Relaxed surfaces of In3Hf4C2 (P63/mmc)

Miller indices refer to the conventional cell with roughly a = 3.3 Å, c = 35.0 Å. A slab's termination, or an adsorbate's site, needn't be the most stable one. Unless it was free, the lattice is the bulk crystal's, which may come from another functional.

A (0001) slab (4 C, 8 Hf and 6 In atoms), relaxed in r2SCAN:
18
Lattice="3.3221 0 0 -1.6611 2.877 0 0 0 47.2209" pbc="T T F"
In 0 0 7.469
Hf 1.661 0.959 9.937
C 0 1.918 11.179
Hf 0 0 12.383
In 1.661 0.959 14.859
Hf 0 0 17.328
C 0 1.918 18.547
Hf 1.661 0.959 19.759
In 0 0 22.211
In 0 0 25.01
Hf 0 1.918 27.462
C 1.661 0.959 28.674
Hf 0 0 29.893
In 0 1.918 32.362
Hf 0 0 34.838
C 1.661 0.959 36.042
Hf 0 1.918 37.284
In 0 0 39.752

A (0001) slab with H added as an adsorbate (12 C, 1 H, 24 Hf and 18 In atoms), relaxed in r2SCAN with the first 48 atoms held:
55
Lattice="0 5.7541 0 -4.9832 2.877 0 0 0 47.2209" pbc="T T F"
In 0 0 6.219
In -1.661 2.877 6.219
In -3.322 5.754 6.219
Hf -1.661 0.959 8.687
Hf -3.322 3.836 8.687
Hf 0 3.836 8.687
C -3.322 1.918 9.929
C 0 1.918 9.929
C -1.661 4.795 9.929
Hf 0 0 11.133
Hf -1.661 2.877 11.133
Hf -3.322 5.754 11.133
In -1.661 0.959 13.609
In -3.322 3.836 13.609
In 0 3.836 13.609
Hf 0 0 16.078
Hf -1.661 2.877 16.078
Hf -3.322 5.754 16.078
C -3.322 1.918 17.297
C 0 1.918 17.297
C -1.661 4.795 17.297
Hf -1.661 0.959 18.509
Hf -3.322 3.836 18.509
Hf 0 3.836 18.509
In 0 0 20.961
In -1.661 2.877 20.961
In -3.322 5.754 20.961
In 0 0 23.76
In -1.661 2.877 23.76
In -3.322 5.754 23.76
Hf -3.322 1.918 26.212
Hf 0 1.918 26.212
Hf -1.661 4.795 26.212
C -1.661 0.959 27.424
C -3.322 3.836 27.424
C 0 3.836 27.424
Hf 0 0 28.643
Hf -1.661 2.877 28.643
Hf -3.322 5.754 28.643
In -3.322 1.918 31.112
In 0 1.918 31.112
In -1.661 4.795 31.112
Hf 0 0 33.588
Hf -1.661 2.877 33.588
Hf -3.322 5.754 33.588
C -1.661 0.959 34.792
C -3.322 3.836 34.792
C 0 3.836 34.792
Hf -3.323 1.919 36.033
Hf 0 1.917 36.033
Hf -1.661 4.795 36.033
In -1.66 2.876 38.461
In -3.322 5.755 38.461
In 0 0 38.559
H -4.977 2.88 40.282

A (0001) slab with H added as an adsorbate (12 C, 1 H, 24 Hf and 18 In atoms), relaxed in r2SCAN with the first 48 atoms held:
55
Lattice="0 5.7541 0 -4.9832 2.877 0 0 0 47.2209" pbc="T T F"
In 0 0 6.219
In -1.661 2.877 6.219
In -3.322 5.754 6.219
Hf -1.661 0.959 8.687
Hf -3.322 3.836 8.687
Hf 0 3.836 8.687
C -3.322 1.918 9.929
C 0 1.918 9.929
C -1.661 4.795 9.929
Hf 0 0 11.133
Hf -1.661 2.877 11.133
Hf -3.322 5.754 11.133
In -1.661 0.959 13.609
In -3.322 3.836 13.609
In 0 3.836 13.609
Hf 0 0 16.078
Hf -1.661 2.877 16.078
Hf -3.322 5.754 16.078
C -3.322 1.918 17.297
C 0 1.918 17.297
C -1.661 4.795 17.297
Hf -1.661 0.959 18.509
Hf -3.322 3.836 18.509
Hf 0 3.836 18.509
In 0 0 20.961
In -1.661 2.877 20.961
In -3.322 5.754 20.961
In 0 0 23.76
In -1.661 2.877 23.76
In -3.322 5.754 23.76
Hf -3.322 1.918 26.212
Hf 0 1.918 26.212
Hf -1.661 4.795 26.212
C -1.661 0.959 27.424
C -3.322 3.836 27.424
C 0 3.836 27.424
Hf 0 0 28.643
Hf -1.661 2.877 28.643
Hf -3.322 5.754 28.643
In -3.322 1.918 31.112
In 0 1.918 31.112
In -1.661 4.795 31.112
Hf 0 0 33.588
Hf -1.661 2.877 33.588
Hf -3.322 5.754 33.588
C -1.661 0.959 34.792
C -3.322 3.836 34.792
C 0 3.836 34.792
Hf -0.005 1.922 36.029
Hf -1.657 4.793 36.01
Hf -3.328 7.675 36.029
In -1.61 2.799 38.55
In -4.89 2.872 38.55
In -3.32 5.753 38.451
H -0.73 4.257 39.63

A (0001) slab with H added as an adsorbate (12 C, 1 H, 24 Hf and 18 In atoms), relaxed in r2SCAN with the first 48 atoms held:
55
Lattice="0 5.7541 0 -4.9832 2.877 0 0 0 47.2209" pbc="T T F"
In 0 0 6.219
In -1.661 2.877 6.219
In -3.322 5.754 6.219
Hf -1.661 0.959 8.687
Hf -3.322 3.836 8.687
Hf 0 3.836 8.687
C -3.322 1.918 9.929
C 0 1.918 9.929
C -1.661 4.795 9.929
Hf 0 0 11.133
Hf -1.661 2.877 11.133
Hf -3.322 5.754 11.133
In -1.661 0.959 13.609
In -3.322 3.836 13.609
In 0 3.836 13.609
Hf 0 0 16.078
Hf -1.661 2.877 16.078
Hf -3.322 5.754 16.078
C -3.322 1.918 17.297
C 0 1.918 17.297
C -1.661 4.795 17.297
Hf -1.661 0.959 18.509
Hf -3.322 3.836 18.509
Hf 0 3.836 18.509
In 0 0 20.961
In -1.661 2.877 20.961
In -3.322 5.754 20.961
In 0 0 23.76
In -1.661 2.877 23.76
In -3.322 5.754 23.76
Hf -3.322 1.918 26.212
Hf 0 1.918 26.212
Hf -1.661 4.795 26.212
C -1.661 0.959 27.424
C -3.322 3.836 27.424
C 0 3.836 27.424
Hf 0 0 28.643
Hf -1.661 2.877 28.643
Hf -3.322 5.754 28.643
In -3.322 1.918 31.112
In 0 1.918 31.112
In -1.661 4.795 31.112
Hf 0 0 33.588
Hf -1.661 2.877 33.588
Hf -3.322 5.754 33.588
C -1.661 0.959 34.792
C -3.322 3.836 34.792
C 0 3.836 34.792
Hf -3.291 1.9 36.06
Hf -0.032 1.9 36.06
Hf -1.661 4.832 36.06
H -1.661 0.959 37.086
In -4.787 2.764 38.618
In -1.661 3.103 38.618
In -3.518 5.641 38.618
